Relaxed structures from a DFT study of Rh on Nb's site in Nb (Im-3m)

They can include metastable forms and reference structures, such as a clean host or a free molecule. Learned potentials proposed many of the starting structures, and made any amorphous part.

A periodic cell (Nb215Rh), relaxed in r2SCAN:
216
Lattice="-9.9131 9.9131 9.9131 9.9131 -9.9131 9.9131 9.9131 9.9131 -9.9131" pbc="T T T"
Nb 8.28 8.28 -8.28
Nb 6.611 6.611 -6.611
Nb 9.913 6.619 -6.619
Nb 6.619 9.913 -6.619
Nb 4.957 4.957 -4.957
Nb 8.26 4.96 -4.96
Nb 11.566 4.96 -4.96
Nb 4.96 8.26 -4.96
Nb 8.265 8.265 -4.972
Nb 4.96 11.566 -4.96
Nb 3.302 3.302 -3.302
Nb 6.605 3.303 -3.303
Nb 9.913 3.305 -3.305
Nb 13.221 3.303 -3.303
Nb 3.303 6.605 -3.303
Nb 6.611 6.611 -3.308
Nb 9.913 6.611 -3.311
Nb 3.305 9.913 -3.305
Nb 6.611 9.913 -3.311
Nb 3.303 13.221 -3.303
Nb 8.258 1.653 -1.653
Nb 11.568 1.653 -1.653
Nb 4.953 4.953 -1.653
Nb 8.26 4.957 -1.654
Nb 11.567 4.957 -1.654
Nb 1.653 8.258 -1.653
Nb 4.957 8.26 -1.654
Nb 8.26 8.26 -1.655
Nb 1.653 11.568 -1.653
Nb 4.957 11.567 -1.654
Nb 1.633 1.633 -1.633
Nb 4.941 1.648 -1.648
Nb 14.885 1.648 -1.648
Nb 1.648 4.941 -1.648
Nb 1.648 14.885 -1.648
Rh 0 0 0
Nb 3.296 0 0
Nb 6.618 0 0
Nb 9.913 0 0
Nb 13.208 0 0
Nb 16.531 0 0
Nb 0 3.296 0
Nb 3.294 3.294 0
Nb 6.602 3.302 0
Nb 9.913 3.305 0
Nb 13.224 3.302 0
Nb 0 6.618 0
Nb 3.302 6.602 0
Nb 6.608 6.608 0
Nb 9.913 6.609 0
Nb 0 9.913 0
Nb 3.305 9.913 0
Nb 6.609 9.913 0
Nb 0 13.208 0
Nb 3.302 13.224 0
Nb 0 16.531 0
Nb 1.633 -1.633 1.633
Nb 4.941 -1.648 1.648
Nb 14.885 -1.648 1.648
Nb -1.633 1.633 1.633
Nb 1.633 1.633 1.633
Nb 4.941 1.648 1.648
Nb 14.885 1.648 1.648
Nb -1.648 4.941 1.648
Nb 1.648 4.941 1.648
Nb -1.648 14.885 1.648
Nb 1.648 14.885 1.648
Nb 8.258 -1.653 1.653
Nb 11.568 -1.653 1.653
Nb 8.258 1.653 1.653
Nb 11.568 1.653 1.653
Nb 4.953 4.953 1.653
Nb 8.26 4.957 1.654
Nb 11.567 4.957 1.654
Nb -1.653 8.258 1.653
Nb 1.653 8.258 1.653
Nb 4.957 8.26 1.654
Nb 8.26 8.26 1.655
Nb -1.653 11.568 1.653
Nb 1.653 11.568 1.653
Nb 4.957 11.567 1.654
Nb 3.302 -3.302 3.302
Nb 6.605 -3.303 3.303
Nb 9.913 -3.305 3.305
Nb 13.221 -3.303 3.303
Nb 0 0 3.296
Nb 3.294 0 3.294
Nb 6.602 0 3.302
Nb 9.913 0 3.305
Nb 13.224 0 3.302
Nb -3.302 3.302 3.302
Nb 0 3.294 3.294
Nb 3.302 3.302 3.302
Nb 6.605 3.303 3.303
Nb 9.913 3.305 3.305
Nb 13.221 3.303 3.303
Nb -3.303 6.605 3.303
Nb 0 6.602 3.302
Nb 3.303 6.605 3.303
Nb 6.611 6.611 3.308
Nb 9.913 6.611 3.311
Nb -3.305 9.913 3.305
Nb 0 9.913 3.305
Nb 3.305 9.913 3.305
Nb 6.611 9.913 3.311
Nb -3.303 13.221 3.303
Nb 0 13.224 3.302
Nb 3.303 13.221 3.303
Nb 1.648 -1.648 4.941
Nb -1.648 1.648 4.941
Nb 1.648 1.648 4.941
Nb 4.957 -4.957 4.957
Nb 8.26 -4.96 4.96
Nb 11.566 -4.96 4.96
Nb 4.953 -1.653 4.953
Nb 8.26 -1.654 4.957
Nb 11.567 -1.654 4.957
Nb 4.953 1.653 4.953
Nb 8.26 1.654 4.957
Nb 11.567 1.654 4.957
Nb -4.957 4.957 4.957
Nb -1.653 4.953 4.953
Nb 1.653 4.953 4.953
Nb 4.957 4.957 4.957
Nb 8.26 4.96 4.96
Nb 11.566 4.96 4.96
Nb -4.96 8.26 4.96
Nb -1.654 8.26 4.957
Nb 1.654 8.26 4.957
Nb 4.96 8.26 4.96
Nb 8.265 8.265 4.972
Nb -4.96 11.566 4.96
Nb -1.654 11.567 4.957
Nb 1.654 11.567 4.957
Nb 4.96 11.566 4.96
Nb 6.611 -6.611 6.611
Nb 9.913 -6.619 6.619
Nb 3.303 -3.303 6.605
Nb 6.611 -3.308 6.611
Nb 9.913 -3.311 6.611
Nb 0 0 6.618
Nb 3.302 0 6.602
Nb 6.608 0 6.608
Nb 9.913 0 6.609
Nb -3.303 3.303 6.605
Nb 0 3.302 6.602
Nb 3.303 3.303 6.605
Nb 6.611 3.308 6.611
Nb 9.913 3.311 6.611
Nb -6.611 6.611 6.611
Nb -3.308 6.611 6.611
Nb 0 6.608 6.608
Nb 3.308 6.611 6.611
Nb 6.611 6.611 6.611
Nb 9.913 6.619 6.619
Nb -6.619 9.913 6.619
Nb -3.311 9.913 6.611
Nb 0 9.913 6.609
Nb 3.311 9.913 6.611
Nb 6.619 9.913 6.619
Nb 8.28 -8.28 8.28
Nb 4.96 -4.96 8.26
Nb 8.265 -4.972 8.265
Nb 1.653 -1.653 8.258
Nb 4.957 -1.654 8.26
Nb 8.26 -1.655 8.26
Nb -1.653 1.653 8.258
Nb 1.653 1.653 8.258
Nb 4.957 1.654 8.26
Nb 8.26 1.655 8.26
Nb -4.96 4.96 8.26
Nb -1.654 4.957 8.26
Nb 1.654 4.957 8.26
Nb 4.96 4.96 8.26
Nb 8.265 4.972 8.265
Nb -8.28 8.28 8.28
Nb -4.972 8.265 8.265
Nb -1.655 8.26 8.26
Nb 1.655 8.26 8.26
Nb 4.972 8.265 8.265
Nb 8.28 8.28 8.28
Nb 6.619 -6.619 9.913
Nb 3.305 -3.305 9.913
Nb 6.611 -3.311 9.913
Nb 0 0 9.913
Nb 3.305 0 9.913
Nb 6.609 0 9.913
Nb -3.305 3.305 9.913
Nb 0 3.305 9.913
Nb 3.305 3.305 9.913
Nb 6.611 3.311 9.913
Nb -6.619 6.619 9.913
Nb -3.311 6.611 9.913
Nb 0 6.609 9.913
Nb 3.311 6.611 9.913
Nb 6.619 6.619 9.913
Nb 4.96 -4.96 11.566
Nb 1.653 -1.653 11.568
Nb 4.957 -1.654 11.567
Nb -1.653 1.653 11.568
Nb 1.653 1.653 11.568
Nb 4.957 1.654 11.567
Nb -4.96 4.96 11.566
Nb -1.654 4.957 11.567
Nb 1.654 4.957 11.567
Nb 4.96 4.96 11.566
Nb 3.303 -3.303 13.221
Nb 0 0 13.208
Nb 3.302 0 13.224
Nb -3.303 3.303 13.221
Nb 0 3.302 13.224
Nb 3.303 3.303 13.221
Nb 1.648 -1.648 14.885
Nb -1.648 1.648 14.885
Nb 1.648 1.648 14.885
Nb 0 0 16.531
